Relaxed surfaces of ErCuW2O8 (P2/c)

Miller indices refer to the conventional cell with roughly a = 5.1 Å, b = 6.0 Å, c = 11.0 Å, beta = 114.7°. A slab's termination, or an adsorbate's site, needn't be the most stable one. Unless it was free, the lattice is the bulk crystal's, which may come from another functional.

A (102) slab (8 Cu, 8 Er, 64 O and 16 W atoms), relaxed in r2SCAN:
96
Lattice="5.8486 0 0 0 17.4587 0 0 0 26.5841" pbc="T T F"
O 1.431 12.436 6.861
O 5.04 3.179 7.02
Cu 0.075 1.81 7.848
O 3.386 5.52 7.886
O 3.661 11.427 8.043
O 2.54 2.768 8.191
W 4.131 3.955 8.344
W 2.25 12.723 8.323
O 3.172 14.356 8.301
O 1.027 0.601 8.862
O 5.096 9.169 8.924
Cu 4.898 14.043 8.917
Er 4.63 7.028 9.07
O 5.461 4.881 9.224
O 0.857 13.725 9.187
Er 1.567 15.878 9.179
O 2.598 8.638 9.253
O 3.35 0.005 9.443
W 3.995 10.394 9.636
W 2.254 1.756 9.785
O 2.189 11.515 9.884
O 3.902 2.989 10.045
O 5.312 15.9 10.236
O 0.685 7.041 10.345
O 5.12 11.557 10.334
O 1.004 2.736 10.588
Cu 0.931 4.904 10.776
O 3.541 6.804 10.837
W 1.938 8.212 10.924
O 2.402 15.789 11.062
W 4.182 16.949 11.149
O 3.521 9.632 11.32
O 2.979 1.194 11.5
O 0.894 9.513 11.574
O 5.458 0.614 11.735
Er 1.027 11.799 11.702
Er 4.795 2.68 12.014
O 5.059 4.928 12.104
O 2.362 4.711 12.226
O 3.23 13.343 12.188
O 0.731 13.931 12.201
W 3.936 6.219 12.665
O 2.254 7.433 12.726
W 1.962 15.045 12.816
Cu 4.801 9.478 12.896
O 3.849 16.177 12.862
O 5.056 7.546 13.15
O 4.961 11.422 13.097
O 0.792 2.732 13.434
O 0.888 16.315 13.487
Cu 1.048 0.8 13.688
O 1.999 11.559 13.722
W 3.887 12.691 13.768
O 3.594 2.844 13.858
W 1.912 4.059 13.919
O 3.487 5.566 14.358
O 5.117 13.806 14.384
O 2.619 14.393 14.396
O 0.79 5.35 14.48
Er 1.053 7.598 14.57
O 0.391 9.663 14.849
Er 4.822 15.937 14.882
O 4.955 0.764 15.01
O 2.87 9.083 15.084
O 2.328 0.646 15.264
W 1.667 10.788 15.435
O 3.447 11.948 15.522
W 3.91 2.066 15.66
O 2.308 3.474 15.747
Cu 4.918 5.373 15.808
O 4.845 7.542 15.996
O 5.164 3.236 16.239
O 0.536 11.837 16.348
O 0.729 16.18 16.25
O 1.947 7.289 16.539
O 3.66 16.221 16.701
W 3.595 8.521 16.799
W 1.853 17.342 16.949
O 2.498 10.272 17.141
O 3.251 1.639 17.331
O 0.387 5.397 17.36
Er 4.282 11.858 17.405
O 4.992 14.012 17.397
Er 1.219 3.249 17.515
O 0.753 1.109 17.66
O 4.822 9.677 17.722
Cu 0.951 13.693 17.667
W 1.718 6.322 18.24
O 2.677 13.38 18.283
W 3.599 15.013 18.261
O 3.309 7.51 18.394
O 2.188 16.309 18.541
O 2.463 4.758 18.698
Cu 5.774 8.467 18.736
O 0.809 7.099 19.564
O 4.418 15.3 19.723

A (10-2) slab (6 Cu, 6 Er, 48 O and 12 W atoms), relaxed in r2SCAN with the first 30 atoms held:
72
Lattice="5.8486 0 0 0 11.3281 0 0 0 28.3655" pbc="T T F"
O 0.767 1.23 11.987
Cu 4.599 2.832 12.009
O 0.767 4.434 12.032
O 5.082 6.894 11.987
Cu 1.25 8.496 12.009
O 5.082 10.098 12.032
O 3.43 4.557 12.34
O 2.419 10.221 12.34
W 1.883 0.472 13.167
W 3.966 6.136 13.167
O 2.265 2.2 14.024
O 5.084 2.663 13.979
O 3.584 7.864 14.024
O 0.765 8.327 13.979
Er 1.094 4.049 14.183
Er 4.754 9.713 14.183
O 3.584 0.234 14.341
O 2.265 5.898 14.341
O 5.084 5.435 14.386
O 0.765 11.099 14.386
W 3.966 1.962 15.199
W 1.883 7.626 15.199
O 3.43 3.541 16.025
O 2.419 9.205 16.025
O 0.767 3.665 16.333
O 5.082 9.329 16.333
O 5.082 1.204 16.379
Cu 4.599 5.266 16.356
O 0.767 6.868 16.379
Cu 1.25 10.93 16.356
O 2.34 9.382 7.12
O 0.182 11.2 7.272
O 4.605 4.185 7.487
Cu 4.52 0.889 7.731
W 1.171 10.017 8.192
O 3.123 2.002 8.343
W 3.925 3.576 8.932
O 0.243 8.639 8.886
O 2.094 10.987 9.493
O 3.527 5.417 9.638
O 5.149 0.112 9.744
O 0.641 5.934 9.701
Er 1.235 1.609 9.924
Er 4.688 7.265 9.866
O 5.239 2.97 10.013
O 2.157 3.554 9.966
O 3.546 9.058 10.089
W 1.808 5.255 10.82
W 3.922 10.694 10.806
O 3.267 1.06 11.491
O 2.403 6.822 11.657
O 3.446 6.94 16.708
O 2.582 1.375 16.874
W 4.041 8.508 17.545
W 1.926 3.069 17.56
O 2.302 4.705 18.277
Er 4.614 0.826 18.442
O 3.692 10.208 18.399
O 0.61 10.792 18.352
Er 1.16 6.498 18.499
O 0.7 2.322 18.621
O 5.207 7.829 18.664
O 2.322 8.346 18.727
O 3.755 2.775 18.873
W 1.923 10.186 19.434
O 5.606 5.124 19.48
O 2.725 0.432 20.022
W 4.678 3.746 20.174
Cu 1.329 1.545 20.634
O 1.244 9.578 20.879
O 5.667 2.563 21.094
O 3.509 4.381 21.245
